Relaxed structures from a DFT study of Cl on O's site in amorphous In-Ga-Zn oxide (In:Ga:Zn = 3:2:1)

They can include metastable forms and reference structures, such as a clean host or a free molecule. Learned potentials proposed many of the starting structures, and made any amorphous part.

A periodic cell (ClGa24In36O101Zn12, charge +1), relaxed in r2SCAN:
174
Lattice="13.0751 0 0 0 13.0751 0 0 0 13.0751" pbc="T T T"
O 6.483 3.053 0.032
O 8.769 9.338 0.006
O 11.707 0.385 0.401
In 7.819 7.425 0.404
In 8.16 1.939 0.581
In 12.26 2.359 0.644
Zn 2.345 2.783 0.7
Zn 12.56 7.4 0.734
O 1.117 1.179 0.803
In 9.438 4.736 0.843
O 4.197 6.071 0.825
O 6.013 8.56 0.918
O 1.021 11.572 0.93
O 0.5 3.879 1.081
In 7.111 12.128 1.058
O 10.706 11.142 1.154
In 5.585 4.463 1.319
O 7.453 5.5 1.338
O 3.191 9.086 1.318
O 3.519 12.981 1.514
Ga 4.484 7.735 1.6
In 12.575 10.267 1.588
Ga 9.589 9.653 1.734
O 9.055 0.448 1.768
O 11.166 8.416 1.809
O 6.557 0.868 1.992
O 3.982 3.138 2.055
Ga 1.71 12.962 2.137
Zn 4.674 1.231 2.271
O 0.581 6.849 2.26
O 7.984 10.79 2.298
O 10.925 5.094 2.377
O 8.536 8.089 2.389
In 10.938 12.945 2.395
O 8.619 3.203 2.452
Ga 3.356 10.35 2.74
O 11.785 2.101 2.818
In 0.053 4.913 2.773
In 6.758 9.132 3.004
O 5.158 10.636 2.997
O 12.867 12.665 3.129
In 10.276 7.021 3.199
Zn 10.384 3.425 3.342
O 5.314 7.592 3.28
In 8.121 1.071 3.55
O 1.701 1.334 3.472
O 5.647 4.737 3.505
Zn 7.66 4.66 3.457
O 2.321 11.684 3.484
O 13.067 9.811 3.603
O 1.887 4.41 3.68
O 10.062 10.067 3.691
Ga 3.712 4.139 3.841
In 1.083 7.965 3.829
O 2.867 9.033 3.977
Ga 12.989 1.375 4.082
Zn 8.64 11.3 4.163
O 4.659 0.519 4.267
O 8.953 5.82 4.275
O 9.855 12.935 4.272
Ga 5.368 6.347 4.639
Ga 2.967 1.159 4.746
Ga 11.459 9.514 4.652
O 11.59 7.696 4.795
In 0.651 11.573 4.809
In 5.507 11.639 4.762
O 7.466 2.549 4.87
O 12.391 5.042 4.926
O 7.211 9.984 4.917
O 7.254 12.739 4.998
O 10.388 2.73 5.141
O 3.759 5.654 5.123
O 3.786 2.797 5.188
Zn 1.356 4.301 5.469
O 12.615 0.223 5.637
In 5.647 1.877 5.644
O 0.27 2.628 5.555
O 1.367 7.575 5.805
Ga 2.989 9.396 5.755
Ga 11.768 3.604 5.964
O 6.612 6.482 5.959
O 11.958 10.685 5.99
O 2.174 0.312 6.146
Ga 8.826 2.699 6.17
O 4.215 10.888 6.179
In 10.71 12.644 6.2
In 8.742 6.388 6.27
In 12.582 6.618 6.445
O 1.626 10.494 6.398
Ga 8.092 9.767 6.546
O 4.072 8.222 6.618
O 8.871 4.359 6.822
O 9.166 8.374 6.8
O 9.21 11.277 6.917
Zn 0.621 1.235 6.974
In 2.902 6.474 7.009
O 9.041 1.099 7.073
O 5.622 0.38 7.187
O 1.134 5.177 7.157
In 7.536 12.59 7.24
O 10.658 6.321 7.496
In 2.972 12.12 7.548
Cl 6.408 3.199 7.638
O 6.819 10.547 7.64
Zn 6.144 5.764 7.702
In 0.045 10.037 7.733
O 11.654 3.746 7.761
In 5.053 9.565 7.885
O 4.358 5.38 8.101
O 12.826 7.963 8.082
O 11.055 12.922 8.3
In 10.584 8.107 8.577
In 9.781 4.619 8.655
O 7.815 6.073 8.668
O 0.474 1.743 8.778
In 0.396 3.923 8.794
O 0.974 11.705 8.802
O 11.401 10.05 8.93
O 3.571 10.622 8.905
O 3.315 0.523 9.022
Ga 9.702 1.05 9.04
In 5.205 1.303 9.022
O 2.611 7.372 8.984
Zn 9.918 11.304 8.955
O 5.644 7.942 9.111
O 8.325 12.762 9.304
O 2.373 3.585 9.411
O 9.351 2.744 9.513
Ga 3.955 4.462 9.621
O 8.86 8.571 9.714
In 12.606 0.101 9.797
Ga 7.365 7.463 9.756
In 0.773 7.298 9.986
Ga 2.13 10.852 10.041
O 4.966 3.037 10.135
Ga 4.093 7.46 10.057
O 0.262 5.329 10.302
In 2.31 1.792 10.381
O 0.999 9.402 10.428
O 10.378 4.936 10.565
O 11.566 7.771 10.611
O 10.734 0.826 10.698
O 5.846 0.476 10.832
O 4.228 5.799 10.912
O 7.082 10.624 10.895
Ga 7.295 12.452 10.861
O 9.952 10.818 10.97
Zn 10.621 2.96 11.083
In 12.015 9.784 11.094
O 1.089 0.391 11.178
Ga 8.601 9.576 11.272
O 7.048 7.899 11.528
O 3.993 8.668 11.455
Ga 10.929 6.309 11.563
O 12.354 11.754 11.552
O 12.532 3.026 11.714
Zn 5.343 2.264 11.842
O 2.7 11.136 11.753
Ga 0.383 4.6 12.107
O 1.792 7.108 12.057
In 5.694 9.575 12.117
O 3.529 1.602 12.18
In 10.348 12.456 12.24
O 2.249 4.223 12.337
Ga 3.077 5.851 12.392
O 8.21 13.006 12.424
In 2.12 9.165 12.497
In 3.839 12.655 12.572
O 12.232 5.847 12.778
O 9.561 6.461 12.817
Ga 0.382 12.815 12.752
O 9.944 2.928 13.026
O 0.003 9.126 12.981
O 5.523 11.489 12.988

A periodic cell (ClGa24In36O101Zn12, charge +1), relaxed in HSE06:
174
Lattice="13.0751 0 0 0 13.0751 0 0 0 13.0751" pbc="T T T"
O 8.782 9.322 0
O 6.449 3.03 0.067
O 11.699 0.392 0.394
In 7.819 7.427 0.392
In 8.144 1.971 0.634
In 12.248 2.359 0.661
O 1.115 1.205 0.81
O 4.197 6.074 0.82
Zn 12.562 7.407 0.75
Zn 2.24 2.898 0.888
In 9.442 4.748 0.858
O 6.011 8.561 0.907
O 1.002 11.602 0.923
In 7.118 12.127 1.028
O 0.439 3.878 1.174
O 10.708 11.146 1.183
In 5.563 4.465 1.313
O 7.432 5.51 1.321
O 3.188 9.081 1.324
O 3.505 12.989 1.526
Ga 4.488 7.737 1.592
In 12.574 10.283 1.574
Ga 9.587 9.647 1.728
O 9.06 0.495 1.794
O 11.157 8.417 1.81
O 6.56 0.84 1.995
O 3.965 3.149 2.077
Ga 1.696 12.966 2.136
Zn 4.677 1.231 2.265
O 0.574 6.867 2.291
O 7.974 10.795 2.277
O 8.608 3.265 2.443
O 10.905 5.12 2.404
O 8.519 8.088 2.368
In 10.935 12.957 2.39
O 11.756 2.071 2.821
In 0.032 4.956 2.826
Ga 3.343 10.33 2.754
In 6.755 9.133 2.989
O 5.14 10.617 3.017
O 12.859 12.667 3.124
In 10.264 7.055 3.215
Zn 10.366 3.413 3.338
O 5.308 7.601 3.272
Zn 7.665 4.78 3.378
O 1.697 1.325 3.48
O 5.638 4.758 3.487
O 2.301 11.67 3.471
In 8.105 1.008 3.572
O 13.052 9.823 3.585
O 1.891 4.424 3.684
O 10.03 10.001 3.703
Ga 3.712 4.153 3.86
In 1.053 7.984 3.857
O 2.841 9.032 3.998
Ga 12.981 1.367 4.076
Zn 8.638 11.263 4.158
O 4.666 0.512 4.279
O 8.933 5.891 4.293
O 9.863 12.899 4.268
Ga 5.36 6.358 4.633
Ga 11.459 9.514 4.642
Ga 2.972 1.149 4.744
O 11.616 7.702 4.79
In 0.644 11.571 4.795
In 5.504 11.626 4.761
O 7.478 2.474 4.878
O 12.397 5.044 4.947
O 7.2 9.946 4.906
O 7.263 12.676 4.985
O 10.386 2.745 5.146
O 3.767 5.656 5.141
O 3.793 2.788 5.177
O 0.258 2.622 5.541
Zn 1.356 4.292 5.473
O 12.614 0.211 5.622
In 5.644 1.88 5.639
O 1.349 7.539 5.807
Ga 2.999 9.424 5.762
Ga 11.77 3.6 5.967
O 6.595 6.485 5.955
O 11.963 10.679 5.978
O 2.183 0.305 6.142
Ga 8.823 2.695 6.169
O 4.211 10.906 6.184
In 10.717 12.625 6.188
In 8.713 6.384 6.298
O 1.61 10.493 6.388
In 12.58 6.613 6.459
Ga 8.085 9.753 6.531
O 4.049 8.245 6.644
O 8.892 4.354 6.826
O 9.143 8.36 6.828
O 9.212 11.263 6.881
Zn 0.623 1.228 6.952
In 2.896 6.488 7.018
O 9.054 1.091 7.069
O 5.691 0.41 7.177
O 1.155 5.165 7.167
In 7.563 12.577 7.227
O 10.661 6.33 7.501
Cl 6.397 3.235 7.587
O 6.812 10.542 7.616
In 2.955 12.116 7.551
Zn 6.123 5.766 7.696
In 0.036 10.032 7.722
O 11.694 3.766 7.76
In 5.053 9.571 7.9
O 4.336 5.392 8.118
O 12.825 7.968 8.081
O 11.085 12.918 8.276
In 9.826 4.608 8.64
In 10.58 8.103 8.585
O 7.795 6.089 8.653
O 0.49 1.737 8.758
In 0.439 3.91 8.787
O 0.98 11.685 8.805
O 11.402 10.037 8.92
O 3.566 10.624 8.899
Zn 9.941 11.305 8.948
O 3.361 0.538 8.963
Ga 9.73 1.041 9.017
In 5.243 1.327 8.993
O 2.603 7.372 8.996
O 5.631 7.961 9.132
O 8.396 12.715 9.283
O 9.393 2.737 9.485
O 2.38 3.566 9.484
Ga 3.962 4.454 9.628
O 8.868 8.552 9.734
In 12.617 0.108 9.785
Ga 7.358 7.467 9.755
In 0.767 7.292 9.98
Ga 2.127 10.815 10.036
O 5.016 3.056 10.104
Ga 4.082 7.458 10.072
O 0.274 5.32 10.286
In 2.362 1.736 10.366
O 0.991 9.384 10.428
O 10.367 4.954 10.551
O 11.565 7.777 10.614
O 5.994 0.533 10.739
O 10.75 0.813 10.677
Ga 7.361 12.445 10.843
O 4.201 5.794 10.921
O 7.109 10.623 10.908
O 9.984 10.8 10.986
Zn 10.591 2.971 11.096
In 12.028 9.786 11.09
O 1.06 0.43 11.176
Ga 8.624 9.574 11.274
O 7.042 7.89 11.528
O 4 8.685 11.455
O 12.365 11.754 11.545
Ga 10.919 6.315 11.562
Zn 5.396 2.225 11.796
O 12.486 3.053 11.765
O 2.667 11.119 11.753
O 1.8 7.117 12.043
O 3.613 1.487 12.069
Ga 0.362 4.612 12.085
In 5.712 9.569 12.107
In 10.368 12.461 12.218
O 2.199 4.243 12.426
Ga 3.06 5.848 12.402
O 8.242 12.978 12.434
In 2.123 9.152 12.499
In 3.804 12.603 12.613
Ga 0.373 12.84 12.746
O 12.239 5.87 12.763
O 9.552 6.447 12.814
O 9.897 2.945 13.028
O 0.015 9.136 12.991
O 5.527 11.488 12.966

A periodic cell (ClGa24In36O101Zn12, charge -1), relaxed in r2SCAN:
174
Lattice="13.0751 0 0 0 13.0751 0 0 0 13.0751" pbc="T T T"
O 10.01 2.861 0.006
O 6.481 2.975 0.015
O 8.716 9.392 0.032
O 5.503 11.428 0.002
O 11.686 0.351 0.373
In 7.844 7.458 0.433
In 9.514 4.794 0.543
In 8.183 1.918 0.606
In 12.216 2.33 0.648
Zn 2.36 2.742 0.636
Zn 12.429 7.414 0.7
O 1.093 1.15 0.758
O 4.229 6.075 0.796
O 0.999 11.552 0.87
O 0.496 3.823 1.05
O 7.536 5.458 1.048
O 6.018 8.587 0.964
O 10.707 11.107 1.104
In 7.145 12.105 1.064
In 5.693 4.463 1.261
O 3.188 9.076 1.319
O 3.523 12.978 1.457
Ga 4.504 7.729 1.598
In 12.572 10.263 1.604
O 8.984 0.357 1.778
Ga 9.592 9.642 1.761
O 11.156 8.405 1.871
O 6.524 0.828 1.984
O 4.012 3.165 1.984
O 0.604 6.909 2.127
Ga 1.721 12.935 2.068
O 10.843 5.059 2.244
Zn 4.665 1.23 2.284
O 7.999 10.76 2.319
O 8.545 8.061 2.449
In 10.87 12.89 2.389
O 8.524 3.037 2.521
In 0.091 4.961 2.663
Ga 3.404 10.371 2.717
O 11.706 2.049 2.818
In 6.746 9.165 3.041
O 5.176 10.707 3.048
O 12.817 12.583 3.083
In 10.238 6.901 3.208
Zn 10.316 3.419 3.262
O 5.353 7.58 3.274
O 1.667 1.285 3.417
O 5.715 4.73 3.428
O 2.302 11.664 3.431
In 8.009 1.082 3.598
O 1.951 4.657 3.563
O 0.021 9.707 3.6
Ga 3.735 4.204 3.67
In 1.246 7.906 3.721
O 10.152 10.185 3.659
Zn 7.647 4.308 3.772
Ga 12.961 1.316 4.011
O 2.953 9.052 3.964
Zn 8.635 11.295 4.184
O 4.664 0.696 4.277
O 8.959 5.642 4.339
O 9.849 13.013 4.295
O 12.402 5.137 4.622
Ga 5.496 6.322 4.606
Ga 11.457 9.422 4.629
Ga 2.96 1.194 4.705
In 0.634 11.519 4.762
In 5.414 11.844 4.772
O 11.42 7.622 4.899
O 7.251 9.92 4.93
O 7.407 2.599 4.968
O 7.299 12.649 4.971
O 3.445 2.951 5.104
O 3.876 5.668 5.05
O 10.288 2.996 5.21
O 0.247 2.649 5.422
Zn 1.694 4.062 5.389
O 12.617 0.203 5.584
Ga 11.847 3.758 5.738
O 1.452 7.621 5.731
Ga 2.98 9.387 5.756
O 11.963 10.642 5.949
O 6.646 6.402 6.011
O 2.164 0.334 6.106
In 5.462 2.469 6.148
O 4.194 10.927 6.172
In 10.73 12.587 6.171
Ga 8.773 2.758 6.26
In 8.756 6.343 6.274
In 12.797 6.481 6.334
O 1.609 10.484 6.387
Ga 8.102 9.752 6.544
O 4.098 8.262 6.636
O 9.197 8.368 6.756
Zn 0.603 1.26 6.88
In 3.098 6.428 6.939
O 9.218 11.274 6.891
O 1.455 5.11 6.98
O 8.998 1.137 7.112
O 8.203 4.265 7.11
O 5.665 0.377 7.221
In 7.544 12.594 7.218
O 11.986 4.649 7.295
In 2.931 12.143 7.531
Zn 6.35 5.182 7.596
In 0.007 9.977 7.697
O 6.855 10.535 7.661
O 10.027 6.189 7.927
In 5.063 9.625 7.888
O 4.495 5.208 7.999
O 12.717 7.852 7.966
O 11.051 12.899 8.27
O 0.358 1.856 8.636
In 0.38 4.01 8.626
In 10.506 8.069 8.553
O 0.923 11.706 8.756
O 11.361 10 8.89
O 3.522 10.63 8.886
O 3.262 0.547 9.003
Ga 9.716 1.134 8.982
In 5.218 1.234 9.033
O 10.401 2.86 8.959
In 9.208 4.602 9.019
O 2.605 7.248 8.95
Zn 9.909 11.317 8.951
O 7.383 5.749 9.181
O 5.576 8.066 9.197
O 8.374 12.693 9.299
O 2.27 3.693 9.452
Ga 3.918 4.486 9.558
In 12.591 0.168 9.72
Ga 7.208 7.402 9.848
O 8.764 8.451 9.753
In 0.74 7.261 9.93
Cl 7.655 2.464 9.973
Ga 2.077 10.878 10.012
O 4.738 2.94 10.09
Ga 4.04 7.499 10.069
O 0.089 5.315 10.245
O 0.966 9.382 10.336
In 2.35 1.872 10.379
O 11.581 7.74 10.549
O 10.656 0.849 10.68
Ga 7.28 12.45 10.829
O 5.668 0.286 10.894
O 10.062 4.809 10.928
O 4.226 5.805 10.868
O 7.065 10.618 10.904
Zn 10.838 2.919 10.963
O 9.959 10.74 10.971
O 1.05 0.472 11.101
In 11.994 9.78 11.055
Ga 8.561 9.536 11.272
Ga 10.947 6.293 11.499
O 3.948 8.684 11.49
O 12.349 11.778 11.456
O 6.985 7.918 11.608
O 12.618 2.979 11.718
O 2.643 11.172 11.726
Zn 5.345 2.258 11.792
O 1.793 7.108 11.979
Ga 0.4 4.587 12.064
In 5.679 9.572 12.142
O 3.509 1.629 12.206
In 10.327 12.433 12.203
O 2.25 4.252 12.32
Ga 3.094 5.869 12.369
O 8.195 12.979 12.396
In 2.082 9.175 12.49
In 3.919 12.659 12.498
O 12.248 5.827 12.735
Ga 0.373 12.815 12.681
O 9.717 6.699 12.857
O 13.032 9.132 12.942

A periodic cell (ClGa24In36O101Zn12, charge -1), relaxed in HSE06:
174
Lattice="13.0751 0 0 0 13.0751 0 0 0 13.0751" pbc="T T T"
O 6.467 2.958 0.042
O 8.776 9.323 0.011
O 11.666 0.367 0.365
In 7.84 7.439 0.423
In 8.189 1.917 0.575
In 12.185 2.345 0.635
Zn 2.308 2.769 0.668
Zn 12.484 7.424 0.718
O 1.08 1.161 0.756
In 9.407 4.729 0.768
O 4.221 6.073 0.796
O 0.974 11.576 0.865
O 6.023 8.583 0.957
O 0.45 3.817 1.089
O 7.439 5.49 1.091
O 10.702 11.119 1.116
In 7.123 12.114 1.055
In 5.652 4.452 1.268
O 3.195 9.062 1.319
O 3.511 12.988 1.422
Ga 4.514 7.721 1.592
In 12.564 10.281 1.597
Ga 9.596 9.632 1.748
O 8.986 0.424 1.807
O 11.159 8.403 1.858
O 6.529 0.821 1.988
O 4.003 3.159 1.982
Ga 1.727 12.933 2.053
O 0.609 6.91 2.179
Zn 4.655 1.218 2.275
O 10.876 5.076 2.313
O 7.986 10.764 2.28
O 8.579 3.185 2.412
O 8.544 8.067 2.432
In 10.86 12.902 2.385
In 0.102 4.969 2.694
Ga 3.387 10.331 2.728
O 11.699 2.023 2.817
In 6.751 9.156 3.025
O 5.155 10.668 3.062
O 12.787 12.571 3.086
In 10.244 6.932 3.21
Zn 10.345 3.403 3.299
O 5.349 7.581 3.269
O 1.663 1.244 3.429
O 5.688 4.72 3.438
O 2.272 11.629 3.398
In 7.989 1.047 3.599
O 1.963 4.627 3.555
O 13.073 9.713 3.589
O 10.131 10.158 3.648
Ga 3.739 4.186 3.683
Zn 7.652 4.339 3.749
In 1.197 7.917 3.775
Ga 12.96 1.302 4.007
O 2.918 9.037 3.987
O 4.617 0.637 4.222
Zn 8.622 11.276 4.167
O 8.941 5.695 4.322
O 9.831 12.987 4.293
Ga 5.472 6.32 4.6
Ga 11.443 9.427 4.62
Ga 2.962 1.189 4.719
O 12.461 5.14 4.675
In 0.616 11.512 4.74
In 5.386 11.837 4.749
O 7.492 2.604 4.894
O 11.416 7.631 4.897
O 7.264 9.901 4.904
O 7.265 12.631 4.96
O 3.455 2.935 5.107
O 3.862 5.671 5.071
O 10.334 3.009 5.226
O 0.259 2.633 5.417
Zn 1.699 4.074 5.39
O 12.608 0.19 5.577
Ga 11.887 3.756 5.769
O 1.414 7.6 5.76
Ga 2.983 9.419 5.763
O 11.948 10.638 5.942
O 6.636 6.402 5.991
O 2.171 0.339 6.124
In 5.5 2.619 6.191
Ga 8.803 2.756 6.239
O 4.179 10.954 6.173
In 10.721 12.581 6.163
In 8.737 6.377 6.25
In 12.782 6.471 6.386
O 1.58 10.485 6.37
Ga 8.073 9.771 6.539
O 4.073 8.286 6.655
O 9.129 8.377 6.811
Zn 0.596 1.255 6.871
O 9.195 11.286 6.875
O 1.488 5.098 7.002
In 3.094 6.443 6.959
O 9.005 1.133 7.088
O 8.242 4.271 7.07
O 5.738 0.521 7.237
In 7.54 12.618 7.198
O 12.043 4.616 7.336
In 2.885 12.127 7.535
Zn 6.354 5.209 7.592
O 6.806 10.572 7.62
In 13.057 9.971 7.683
O 10.101 6.208 7.813
In 5.05 9.624 7.907
O 4.497 5.252 8.034
O 12.717 7.858 7.994
O 11.049 12.894 8.256
O 0.383 1.841 8.64
In 0.456 3.999 8.636
In 10.495 8.053 8.577
O 0.912 11.683 8.757
O 10.401 2.843 8.923
In 9.287 4.629 8.926
O 11.35 9.982 8.886
O 3.499 10.622 8.871
Zn 9.913 11.317 8.938
O 3.289 0.511 9.003
Ga 9.705 1.136 8.974
O 2.603 7.27 8.965
In 5.234 1.2 9.073
O 7.456 5.789 9.114
O 5.576 8.071 9.207
O 8.373 12.683 9.288
O 2.328 3.631 9.468
Ga 3.95 4.467 9.568
In 12.569 0.171 9.713
Ga 7.213 7.402 9.848
O 8.767 8.447 9.768
In 0.743 7.267 9.947
Cl 7.717 2.44 10.011
Ga 2.064 10.854 10.011
O 4.851 2.958 10.052
Ga 4.039 7.492 10.08
O 0.193 5.308 10.233
In 2.339 1.808 10.356
O 0.954 9.373 10.354
O 11.543 7.74 10.592
O 10.661 0.844 10.662
O 10.145 4.856 10.781
Ga 7.309 12.442 10.832
O 5.699 0.264 10.901
Zn 10.811 2.956 10.945
O 4.21 5.796 10.878
O 7.087 10.613 10.933
O 9.966 10.747 10.97
O 1.009 0.473 11.097
In 11.995 9.773 11.057
Ga 8.583 9.536 11.273
O 3.962 8.701 11.483
O 12.34 11.769 11.459
Ga 10.904 6.284 11.565
O 6.978 7.898 11.608
O 12.59 3.002 11.729
O 2.64 11.168 11.716
Zn 5.354 2.261 11.781
Ga 0.388 4.597 12.049
O 1.816 7.131 11.984
O 3.52 1.597 12.14
In 5.693 9.56 12.143
In 10.342 12.439 12.181
O 2.223 4.267 12.366
Ga 3.083 5.869 12.378
O 8.211 12.966 12.416
In 2.097 9.178 12.493
In 3.916 12.644 12.487
O 12.284 5.868 12.717
Ga 0.35 12.83 12.683
O 9.661 6.549 12.918
O 9.979 2.9 13.048
O 13.057 9.15 12.958
O 5.503 11.422 13.065
